Relaxed structures from a DFT study of interstitial H at the prismatic ⟨a⟩ edge dislocation in Ti (P63/mmc)

They can include metastable forms and reference structures, such as a clean host or a free molecule. Learned potentials proposed many of the starting structures, and made any amorphous part.

The defect in the dipole's cell (HTi648), relaxed in PBEsol with the first 424 atoms held:
649
Lattice="39.0903 0 0 1.3669 30.2865 0 0 0 9.1859" pbc="T T T"
Ti 35.373 1.464 0.001
Ti 38.375 1.549 0.001
Ti 2.349 1.72 0.001
Ti 5.351 1.794 0.001
Ti 8.366 1.8 0.001
Ti 11.387 1.804 0.001
Ti 30.874 3.868 0.001
Ti 33.861 3.909 0.001
Ti 36.849 3.979 0.001
Ti 0.764 4.079 0.001
Ti 3.854 4.269 0.001
Ti 6.862 4.295 0.001
Ti 9.87 4.295 0.001
Ti 12.877 4.305 0.001
Ti 15.878 4.289 0.001
Ti 26.432 6.398 0.001
Ti 29.382 6.362 0.001
Ti 32.337 6.375 0.001
Ti 35.302 6.436 0.001
Ti 23.477 6.478 0.001
Ti 38.282 6.525 0.001
Ti 2.228 6.642 0.002
Ti 20.506 6.574 0.001
Ti 17.483 6.685 0.001
Ti 5.391 6.898 0.001
Ti 8.375 6.884 0.002
Ti 11.351 6.891 0.001
Ti 14.333 6.92 0.001
Ti 27.943 8.894 0.002
Ti 30.827 8.877 0.002
Ti 33.71 8.913 0.002
Ti 25.071 8.961 0.001
Ti 36.578 9 0.001
Ti 22.211 9.059 0.001
Ti 39.423 9.109 0.001
Ti 19.377 9.171 0.001
Ti 3.113 9.296 0.001
Ti 16.602 9.344 0.001
Ti 5.839 9.607 0.001
Ti 8.523 9.632 0
Ti 11.192 9.638 0.001
Ti 13.875 9.627 0
Ti 29.385 11.42 0.002
Ti 32.224 11.43 0.001
Ti 26.554 11.479 0.002
Ti 35.054 11.508 0.001
Ti 23.729 11.575 0.001
Ti 37.869 11.627 0.001
Ti 20.923 11.703 0.001
Ti 1.561 11.802 0.001
Ti 18.141 11.864 0.001
Ti 4.327 12.024 0.001
Ti 15.372 12.058 0
Ti 7.117 12.158 0
Ti 9.85 12.176 0
Ti 12.583 12.172 0
Ti 27.993 14.013 0.002
Ti 30.789 13.971 0.002
Ti 33.586 14.032 0.001
Ti 36.386 14.142 0.001
Ti 39.161 14.312 0.001
Ti 19.621 14.385 0.001
Ti 2.85 14.49 0
Ti 16.836 14.532 0
Ti 5.649 14.619 0
Ti 14.035 14.642 0
Ti 8.451 14.713 0
Ti 11.234 14.721 0
Ti 34.924 16.655 0.001
Ti 37.693 16.821 0.001
Ti 1.383 16.986 0.001
Ti 4.19 17.102 0
Ti 15.478 17.134 0
Ti 7.008 17.199 0
Ti 12.66 17.216 0
Ti 9.834 17.254 0
Ti 36.209 19.306 0.001
Ti 38.987 19.47 0.001
Ti 2.712 19.585 0
Ti 5.546 19.679 0
Ti 8.393 19.742 0
Ti 14.098 19.705 0
Ti 11.25 19.751 0
Ti 37.467 21.936 0.001
Ti 1.205 22.046 0.001
Ti 4.048 22.139 0
Ti 6.919 22.209 0
Ti 9.806 22.24 0
Ti 12.693 22.23 0
Ti 38.474 24.483 0.001
Ti 2.381 24.583 0.001
Ti 5.343 24.656 0.001
Ti 8.299 24.703 0.001
Ti 11.252 24.716 0.001
Ti 36.793 26.791 0.001
Ti 39.858 26.967 0.001
Ti 3.774 27.076 0.001
Ti 6.763 27.138 0.001
Ti 9.754 27.17 0.001
Ti 12.748 27.167 0.001
Ti 38.268 29.313 0.001
Ti 2.236 29.48 0.001
Ti 5.241 29.573 0.001
Ti 8.236 29.614 0.001
Ti 11.249 29.623 0.001
Ti 33.896 0.686 2.298
Ti 36.899 0.769 2.298
Ti 0.867 0.935 2.298
Ti 3.864 1.004 2.298
Ti 6.856 1.041 2.298
Ti 9.875 1.048 2.298
Ti 12.889 1.037 2.298
Ti 32.376 3.125 2.298
Ti 35.368 3.178 2.298
Ti 38.373 3.281 2.298
Ti 2.346 3.454 2.298
Ti 5.339 3.489 2.298
Ti 8.357 3.471 2.298
Ti 11.383 3.473 2.298
Ti 14.395 3.491 2.297
Ti 27.9 5.572 2.298
Ti 30.854 5.567 2.298
Ti 33.814 5.604 2.298
Ti 36.776 5.669 2.298
Ti 0.678 5.772 2.298
Ti 19.022 5.796 2.297
Ti 3.771 5.925 2.298
Ti 6.843 5.861 2.298
Ti 9.865 5.852 2.298
Ti 12.887 5.869 2.298
Ti 15.95 5.94 2.297
Ti 29.377 8.042 2.298
Ti 23.627 8.146 2.298
Ti 26.494 8.072 2.298
Ti 32.266 8.056 2.298
Ti 35.148 8.111 2.298
Ti 20.787 8.239 2.297
Ti 38.002 8.199 2.298
Ti 1.756 8.311 2.298
Ti 7.156 8.42 2.299
Ti 9.861 8.409 2.297
Ti 12.566 8.43 2.298
Ti 17.958 8.35 2.297
Ti 4.507 8.522 2.297
Ti 15.214 8.545 2.297
Ti 27.948 10.547 2.298
Ti 30.805 10.533 2.298
Ti 25.107 10.613 2.298
Ti 33.66 10.571 2.298
Ti 22.278 10.708 2.297
Ti 36.501 10.655 2.298
Ti 19.467 10.822 2.297
Ti 39.325 10.765 2.298
Ti 3.027 10.933 2.298
Ti 8.491 11.031 2.296
Ti 11.216 11.036 2.297
Ti 16.682 10.976 2.297
Ti 5.783 11.106 2.297
Ti 13.925 11.126 2.296
Ti 29.373 13.038 2.298
Ti 26.55 13.103 2.298
Ti 32.21 13.051 2.298
Ti 35.032 13.135 2.298
Ti 23.738 13.198 2.298
Ti 37.844 13.247 2.298
Ti 20.94 13.322 2.297
Ti 1.539 13.408 2.297
Ti 18.159 13.468 2.297
Ti 4.312 13.583 2.297
Ti 15.382 13.616 2.296
Ti 7.101 13.678 2.296
Ti 9.845 13.676 2.296
Ti 12.59 13.691 2.296
Ti 33.584 15.617 2.298
Ti 36.382 15.738 2.298
Ti 39.16 15.911 2.297
Ti 2.842 16.089 2.297
Ti 16.836 16.133 2.297
Ti 5.642 16.208 2.297
Ti 14.029 16.231 2.296
Ti 8.444 16.283 2.297
Ti 11.225 16.29 2.296
Ti 34.911 18.2 2.297
Ti 37.671 18.414 2.297
Ti 1.352 18.601 2.297
Ti 4.16 18.729 2.297
Ti 6.988 18.82 2.297
Ti 12.653 18.835 2.297
Ti 9.82 18.866 2.297
Ti 36.125 20.921 2.298
Ti 38.881 21.12 2.297
Ti 2.621 21.239 2.297
Ti 5.482 21.335 2.297
Ti 8.358 21.395 2.297
Ti 11.242 21.402 2.297
Ti 36.908 23.605 2.297
Ti 39.953 23.716 2.297
Ti 3.851 23.811 2.297
Ti 6.816 23.886 2.297
Ti 9.772 23.919 2.297
Ti 12.721 23.905 2.297
Ti 38.375 26.168 2.297
Ti 2.291 26.268 2.297
Ti 5.279 26.346 2.297
Ti 8.265 26.399 2.297
Ti 11.247 26.414 2.297
Ti 36.784 28.528 2.297
Ti 39.85 28.698 2.297
Ti 3.764 28.789 2.297
Ti 6.75 28.849 2.297
Ti 9.744 28.885 2.297
Ti 12.745 28.879 2.297
Ti 35.373 1.464 4.594
Ti 38.375 1.549 4.594
Ti 2.349 1.72 4.594
Ti 5.351 1.794 4.594
Ti 8.366 1.8 4.594
Ti 11.387 1.803 4.594
Ti 30.874 3.868 4.594
Ti 33.861 3.909 4.594
Ti 36.849 3.979 4.594
Ti 0.764 4.079 4.594
Ti 3.854 4.269 4.594
Ti 6.862 4.295 4.594
Ti 9.87 4.295 4.594
Ti 12.877 4.305 4.594
Ti 15.878 4.289 4.594
Ti 26.432 6.398 4.594
Ti 29.382 6.362 4.594
Ti 32.337 6.375 4.594
Ti 35.302 6.436 4.594
Ti 23.477 6.478 4.594
Ti 38.282 6.525 4.594
Ti 2.228 6.642 4.595
Ti 20.506 6.574 4.594
Ti 17.483 6.685 4.594
Ti 5.39 6.898 4.594
Ti 8.375 6.884 4.595
Ti 11.351 6.89 4.594
Ti 14.332 6.92 4.594
Ti 27.943 8.894 4.594
Ti 30.827 8.877 4.595
Ti 33.71 8.913 4.595
Ti 25.071 8.961 4.594
Ti 36.578 9 4.594
Ti 22.211 9.059 4.594
Ti 39.423 9.109 4.594
Ti 19.377 9.171 4.594
Ti 3.113 9.296 4.594
Ti 16.602 9.344 4.594
Ti 5.839 9.607 4.594
Ti 8.523 9.632 4.593
Ti 11.192 9.638 4.594
Ti 13.875 9.628 4.593
Ti 29.385 11.419 4.595
Ti 32.224 11.43 4.594
Ti 26.554 11.479 4.594
Ti 35.054 11.508 4.594
Ti 23.729 11.575 4.594
Ti 37.869 11.626 4.594
Ti 20.923 11.703 4.594
Ti 1.561 11.802 4.594
Ti 18.142 11.864 4.594
Ti 4.327 12.024 4.593
Ti 15.372 12.058 4.593
Ti 7.117 12.158 4.593
Ti 9.85 12.176 4.593
Ti 12.583 12.172 4.593
Ti 27.993 14.013 4.594
Ti 30.789 13.971 4.595
Ti 33.586 14.032 4.594
Ti 36.386 14.142 4.594
Ti 39.161 14.313 4.594
Ti 19.621 14.385 4.594
Ti 2.85 14.49 4.593
Ti 16.836 14.532 4.593
Ti 5.649 14.619 4.593
Ti 14.035 14.642 4.593
Ti 8.451 14.714 4.593
Ti 11.234 14.721 4.593
Ti 34.924 16.655 4.594
Ti 37.693 16.821 4.594
Ti 1.383 16.986 4.594
Ti 4.19 17.102 4.593
Ti 15.478 17.134 4.593
Ti 7.008 17.199 4.593
Ti 12.66 17.216 4.593
Ti 9.834 17.254 4.593
Ti 36.209 19.306 4.594
Ti 38.987 19.47 4.594
Ti 2.712 19.585 4.593
Ti 5.546 19.679 4.593
Ti 8.393 19.742 4.593
Ti 14.098 19.705 4.593
Ti 11.25 19.751 4.593
Ti 37.467 21.935 4.594
Ti 1.205 22.046 4.594
Ti 4.048 22.139 4.593
Ti 6.919 22.209 4.593
Ti 9.806 22.24 4.593
Ti 12.693 22.23 4.593
Ti 38.474 24.483 4.594
Ti 2.381 24.582 4.593
Ti 5.343 24.656 4.594
Ti 8.299 24.703 4.593
Ti 11.252 24.716 4.593
Ti 36.793 26.791 4.594
Ti 39.858 26.967 4.594
Ti 3.774 27.076 4.594
Ti 6.763 27.138 4.594
Ti 9.754 27.17 4.594
Ti 12.748 27.167 4.594
Ti 38.268 29.313 4.594
Ti 2.236 29.48 4.594
Ti 5.241 29.573 4.594
Ti 8.236 29.614 4.594
Ti 11.249 29.623 4.594
Ti 33.896 0.685 6.891
Ti 36.899 0.769 6.89
Ti 0.867 0.935 6.891
Ti 3.864 1.004 6.89
Ti 6.856 1.041 6.891
Ti 9.875 1.048 6.891
Ti 12.889 1.037 6.89
Ti 32.376 3.125 6.891
Ti 35.368 3.178 6.891
Ti 38.373 3.281 6.891
Ti 2.346 3.454 6.891
Ti 5.339 3.489 6.891
Ti 8.357 3.471 6.891
Ti 11.383 3.473 6.891
Ti 14.395 3.491 6.89
Ti 27.901 5.572 6.891
Ti 30.854 5.567 6.891
Ti 33.814 5.604 6.891
Ti 36.776 5.669 6.891
Ti 0.678 5.773 6.891
Ti 19.022 5.796 6.89
Ti 3.771 5.925 6.891
Ti 6.843 5.861 6.89
Ti 9.865 5.852 6.891
Ti 12.887 5.869 6.891
Ti 15.95 5.94 6.89
Ti 29.377 8.042 6.891
Ti 23.627 8.146 6.891
Ti 26.494 8.072 6.891
Ti 32.266 8.056 6.891
Ti 35.148 8.111 6.891
Ti 20.787 8.239 6.89
Ti 38.002 8.199 6.891
Ti 1.756 8.311 6.891
Ti 7.156 8.42 6.893
Ti 9.861 8.409 6.89
Ti 12.566 8.43 6.89
Ti 17.958 8.35 6.89
Ti 4.507 8.522 6.89
Ti 15.214 8.545 6.89
Ti 27.948 10.547 6.891
Ti 30.805 10.533 6.891
Ti 25.107 10.613 6.891
Ti 33.66 10.571 6.891
Ti 22.278 10.708 6.89
Ti 36.501 10.655 6.891
Ti 19.467 10.822 6.89
Ti 39.325 10.765 6.891
Ti 3.027 10.933 6.891
Ti 8.491 11.031 6.889
Ti 11.216 11.037 6.89
Ti 16.682 10.977 6.89
Ti 5.783 11.106 6.89
Ti 13.925 11.126 6.889
Ti 29.373 13.038 6.891
Ti 26.55 13.103 6.891
Ti 32.21 13.051 6.891
Ti 35.033 13.135 6.891
Ti 23.738 13.198 6.891
Ti 37.844 13.247 6.891
Ti 20.94 13.322 6.89
Ti 1.539 13.408 6.89
Ti 18.159 13.468 6.89
Ti 4.312 13.583 6.89
Ti 15.382 13.616 6.889
Ti 7.101 13.678 6.889
Ti 9.845 13.676 6.89
Ti 12.59 13.691 6.889
Ti 33.584 15.617 6.891
Ti 36.382 15.738 6.891
Ti 39.16 15.911 6.89
Ti 2.842 16.089 6.89
Ti 16.835 16.133 6.89
Ti 5.642 16.209 6.89
Ti 14.029 16.231 6.89
Ti 8.444 16.283 6.89
Ti 11.226 16.29 6.89
Ti 34.912 18.2 6.89
Ti 37.67 18.414 6.89
Ti 1.352 18.601 6.89
Ti 4.16 18.729 6.89
Ti 6.988 18.82 6.89
Ti 12.653 18.835 6.89
Ti 9.82 18.866 6.89
Ti 36.125 20.92 6.891
Ti 38.881 21.12 6.891
Ti 2.621 21.239 6.89
Ti 5.482 21.335 6.89
Ti 8.358 21.395 6.89
Ti 11.242 21.402 6.89
Ti 36.907 23.605 6.89
Ti 39.953 23.716 6.89
Ti 3.851 23.811 6.89
Ti 6.816 23.886 6.89
Ti 9.772 23.919 6.89
Ti 12.721 23.905 6.89
Ti 38.375 26.168 6.89
Ti 2.291 26.268 6.89
Ti 5.279 26.346 6.89
Ti 8.265 26.399 6.89
Ti 11.247 26.414 6.89
Ti 36.784 28.528 6.89
Ti 39.85 28.698 6.89
Ti 3.764 28.789 6.89
Ti 6.75 28.849 6.89
Ti 9.744 28.885 6.89
Ti 12.745 28.879 6.89
Ti 26.388 1.417 0
Ti 29.39 1.391 0.002
Ti 32.387 1.411 0.001
Ti 23.412 1.469 0.007
Ti 20.428 1.567 0.001
Ti 17.384 1.734 0.002
Ti 14.394 1.803 0.001
Ti 24.913 3.93 0.002
Ti 27.892 3.874 0.002
Ti 21.938 4.011 0.002
Ti 18.948 4.112 0.001
Ti 25.189 14.102 0.001
Ti 22.401 14.231 0.001
Ti 26.632 16.626 0
Ti 29.41 16.569 0
Ti 32.143 16.573 0.002
Ti 21.082 16.905 0.001
Ti 18.287 17.033 0.001
Ti 30.767 19.23 0.003
Ti 33.469 19.152 0
Ti 22.558 19.409 0.003
Ti 16.931 19.624 -0.001
Ti 26.769 21.745 0.015
Ti 34.741 21.74 0.002
Ti 18.422 22.094 0.002
Ti 15.566 22.177 0
Ti 35.346 24.343 0.001
Ti 29.268 24.414 0.004
Ti 32.293 24.417 0
Ti 23.083 24.454 0.001
Ti 14.2 24.69 0
Ti 24.745 26.762 0.017
Ti 30.772 26.805 -0.001
Ti 33.8 26.785 0.001
Ti 15.727 27.13 0.001
Ti 18.704 27.063 -0.001
Ti 26.256 29.25 0.006
Ti 29.253 29.231 0.001
Ti 32.273 29.227 -0.001
Ti 23.258 29.31 0.008
Ti 35.275 29.254 0.001
Ti 20.227 29.479 -0.001
Ti 14.255 29.615 0.001
Ti 17.241 29.573 -0.001
Ti 24.882 0.678 2.301
Ti 27.876 0.66 2.295
Ti 30.894 0.656 2.298
Ti 21.88 0.758 2.301
Ti 18.851 0.925 2.296
Ti 15.87 0.996 2.297
Ti 26.384 3.127 2.3
Ti 29.381 3.107 2.298
Ti 23.402 3.182 2.298
Ti 20.415 3.289 2.299
Ti 17.375 3.457 2.297
Ti 24.949 5.617 2.298
Ti 22 5.692 2.298
Ti 30.781 15.541 2.298
Ti 27.98 15.593 2.297
Ti 25.183 15.695 2.297
Ti 22.398 15.836 2.297
Ti 19.62 15.993 2.297
Ti 29.407 18.081 2.296
Ti 32.136 18.089 2.297
Ti 26.637 18.164 2.296
Ti 23.875 18.345 2.296
Ti 21.103 18.523 2.295
Ti 18.307 18.656 2.297
Ti 15.484 18.758 2.297
Ti 28.107 20.607 2.29
Ti 30.762 20.631 2.3
Ti 33.42 20.626 2.296
Ti 25.397 20.846 2.292
Ti 22.664 21.074 2.293
Ti 19.841 21.169 2.297
Ti 16.986 21.274 2.296
Ti 14.119 21.355 2.296
Ti 27.814 23.325 2.293
Ti 30.779 23.383 2.297
Ti 33.75 23.351 2.298
Ti 24.67 23.532 2.26
Ti 21.582 23.655 2.276
Ti 15.665 23.846 2.296
Ti 18.617 23.761 2.295
Ti 26.304 25.985 2.297
Ti 29.261 25.973 2.29
Ti 32.274 25.976 2.296
Ti 35.279 25.987 2.297
Ti 20.171 26.23 2.292
Ti 23.107 26.156 2.298
Ti 17.196 26.312 2.295
Ti 14.223 26.38 2.297
Ti 24.735 28.518 2.293
Ti 27.746 28.465 2.294
Ti 30.76 28.475 2.297
Ti 33.779 28.474 2.297
Ti 21.679 28.664 2.294
Ti 15.729 28.833 2.296
Ti 18.7 28.766 2.297
H 24.709 25.167 3.431
Ti 26.39 1.413 4.598
Ti 29.388 1.391 4.593
Ti 32.387 1.412 4.594
Ti 23.411 1.476 4.594
Ti 20.426 1.565 4.597
Ti 17.386 1.734 4.593
Ti 14.394 1.803 4.594
Ti 24.911 3.929 4.595
Ti 27.892 3.874 4.594
Ti 21.94 4.01 4.595
Ti 18.947 4.113 4.594
Ti 25.189 14.102 4.594
Ti 22.401 14.232 4.594
Ti 26.632 16.625 4.592
Ti 29.41 16.568 4.593
Ti 32.143 16.573 4.594
Ti 23.858 16.761 4.594
Ti 21.082 16.907 4.592
Ti 18.288 17.033 4.593
Ti 28.066 19.149 4.59
Ti 30.768 19.229 4.595
Ti 33.468 19.151 4.593
Ti 25.329 19.262 4.596
Ti 22.556 19.413 4.587
Ti 19.756 19.526 4.594
Ti 16.932 19.625 4.593
Ti 26.78 21.735 4.597
Ti 34.741 21.74 4.594
Ti 24.07 21.885 4.598
Ti 29.418 21.856 4.59
Ti 32.105 21.856 4.593
Ti 21.25 22.011 4.598
Ti 18.42 22.095 4.59
Ti 15.566 22.177 4.592
Ti 26.258 24.333 4.59
Ti 35.346 24.343 4.593
Ti 23.021 24.427 4.579
Ti 29.265 24.414 4.596
Ti 32.292 24.417 4.595
Ti 20.092 24.547 4.595
Ti 17.143 24.632 4.594
Ti 14.199 24.69 4.593
Ti 24.738 26.79 4.602
Ti 27.767 26.792 4.603
Ti 30.771 26.803 4.592
Ti 33.8 26.785 4.593
Ti 21.674 26.957 4.605
Ti 15.728 27.13 4.593
Ti 18.701 27.06 4.592
Ti 26.239 29.239 4.601
Ti 29.252 29.237 4.591
Ti 32.275 29.227 4.595
Ti 23.274 29.3 4.602
Ti 35.275 29.254 4.594
Ti 20.228 29.485 4.593
Ti 14.255 29.615 4.594
Ti 17.239 29.574 4.594
Ti 24.873 0.678 6.891
Ti 27.881 0.66 6.892
Ti 30.894 0.658 6.89
Ti 21.889 0.759 6.892
Ti 18.849 0.925 6.892
Ti 15.871 0.996 6.89
Ti 26.384 3.129 6.89
Ti 29.381 3.107 6.891
Ti 23.403 3.18 6.894
Ti 20.415 3.291 6.89
Ti 17.375 3.456 6.89
Ti 24.948 5.617 6.891
Ti 22.001 5.692 6.891
Ti 30.781 15.541 6.891
Ti 27.98 15.592 6.89
Ti 25.183 15.696 6.889
Ti 22.397 15.835 6.889
Ti 19.62 15.993 6.89
Ti 29.407 18.081 6.889
Ti 32.136 18.089 6.891
Ti 26.637 18.163 6.887
Ti 23.872 18.351 6.888
Ti 21.104 18.518 6.889
Ti 18.305 18.654 6.888
Ti 15.483 18.758 6.889
Ti 28.107 20.608 6.889
Ti 30.761 20.629 6.892
Ti 33.42 20.626 6.889
Ti 25.41 20.864 6.891
Ti 22.65 21.048 6.883
Ti 19.834 21.173 6.888
Ti 16.986 21.275 6.889
Ti 14.119 21.355 6.889
Ti 27.806 23.337 6.894
Ti 30.778 23.381 6.891
Ti 33.751 23.35 6.89
Ti 24.658 23.576 6.866
Ti 21.611 23.665 6.897
Ti 15.664 23.845 6.889
Ti 18.621 23.754 6.889
Ti 26.263 25.982 6.884
Ti 29.269 25.966 6.89
Ti 32.276 25.978 6.89
Ti 35.279 25.987 6.89
Ti 23.169 26.125 6.887
Ti 20.164 26.223 6.889
Ti 17.196 26.313 6.89
Ti 14.224 26.379 6.89
Ti 24.734 28.504 6.906
Ti 27.745 28.481 6.886
Ti 30.755 28.473 6.888
Ti 33.78 28.474 6.891
Ti 21.686 28.677 6.889
Ti 15.729 28.832 6.89
Ti 18.705 28.764 6.887
Ti 23.858 16.76 9.185
Ti 28.063 19.149 9.182
Ti 25.328 19.261 9.181
Ti 19.752 19.525 9.183
Ti 24.055 21.889 9.168
Ti 29.419 21.853 9.184
Ti 32.105 21.856 9.185
Ti 21.247 21.989 9.182
Ti 26.236 24.346 9.176
Ti 17.142 24.63 9.184
Ti 20.085 24.55 9.184
Ti 27.748 26.791 9.175
Ti 21.692 26.946 9.174
